Relaxed crystal structures

UScB4 (P6/mmm), relaxed in r2SCAN:
{"group": "P6/mmm", "cell": {"a": 3.106, "c": 7.606}, "sites": [["U", "1a", 0, 0, 0], ["Sc", "1b", 0, 0, 0.5], ["B", "4h", "1/3", "2/3", 0.2667]]}

UFe3B2 (P6/mmm), relaxed in r2SCAN:
{"group": "P6/mmm", "cell": {"a": 5.013, "c": 2.999}, "sites": [["U", "1a", 0, 0, 0], ["B", "2c", "1/3", "2/3", 0], ["Fe", "3g", 0.5, 0, 0.5]]}

UFe3B2 (P6/mmm), relaxed in PBE:
{"group": "P6/mmm", "cell": {"a": 5.097, "c": 2.833}, "sites": [["U", "1a", 0, 0, 0], ["B", "2c", "1/3", "2/3", 0], ["Fe", "3g", 0.5, 0, 0.5]]}

UNi3B2 (P6/mmm), relaxed in r2SCAN:
{"group": "P6/mmm", "cell": {"a": 5.193, "c": 2.847}, "sites": [["U", "1a", 0, 0, 0], ["B", "2c", "1/3", "2/3", 0], ["Ni", "3g", 0.5, 0, 0.5]]}

ZrNi3B2 (P6/mmm), relaxed in r2SCAN:
{"group": "P6/mmm", "cell": {"a": 4.862, "c": 3.069}, "sites": [["Zr", "1a", 0, 0, 0], ["B", "2c", "1/3", "2/3", 0], ["Ni", "3g", 0.5, 0, 0.5]]}

UMn3B2 (P6/mmm), relaxed in r2SCAN:
{"group": "P6/mmm", "cell": {"a": 5.186, "c": 3.039}, "sites": [["U", "1a", 0, 0, 0], ["B", "2c", "1/3", "2/3", 0], ["Mn", "3g", 0.5, 0, 0.5]]}

UNi2B2 (I4/mmm), relaxed in r2SCAN:
{"group": "I4/mmm", "cell": {"a": 3.42, "c": 10.231}, "sites": [["U", "2a", 0, 0, 0], ["Ni", "4d", 0, 0.5, 0.25], ["B", "4e", 0, 0, 0.3582]]}

UFe2B2 (I4/mmm), relaxed in r2SCAN:
{"group": "I4/mmm", "cell": {"a": 3.666, "c": 8.181}, "sites": [["U", "2a", 0, 0, 0], ["Fe", "4d", 0, 0.5, 0.25], ["B", "4e", 0, 0, 0.3737]]}

UTaB4 (P6/mmm), relaxed in r2SCAN:
{"group": "P6/mmm", "cell": {"a": 3.082, "c": 7.37}, "sites": [["U", "1a", 0, 0, 0], ["Ta", "1b", 0, 0, 0.5], ["B", "4h", "1/3", "2/3", 0.2738]]}

UCrB4 (P6/mmm), relaxed in PBE:
{"group": "P6/mmm", "cell": {"a": 3.04, "c": 6.927}, "sites": [["U", "1a", 0, 0, 0], ["Cr", "1b", 0, 0, 0.5], ["B", "4h", "1/3", "2/3", 0.2893]]}

UMoB4 (P6/mmm), relaxed in PBE:
{"group": "P6/mmm", "cell": {"a": 3.083, "c": 7.188}, "sites": [["U", "1a", 0, 0, 0], ["Mo", "1b", 0, 0, 0.5], ["B", "4h", "1/3", "2/3", 0.2738]]}

UMoB4 (P6/mmm), relaxed in r2SCAN:
{"group": "P6/mmm", "cell": {"a": 3.075, "c": 7.221}, "sites": [["U", "1a", 0, 0, 0], ["Mo", "1b", 0, 0, 0.5], ["B", "4h", "1/3", "2/3", 0.2754]]}
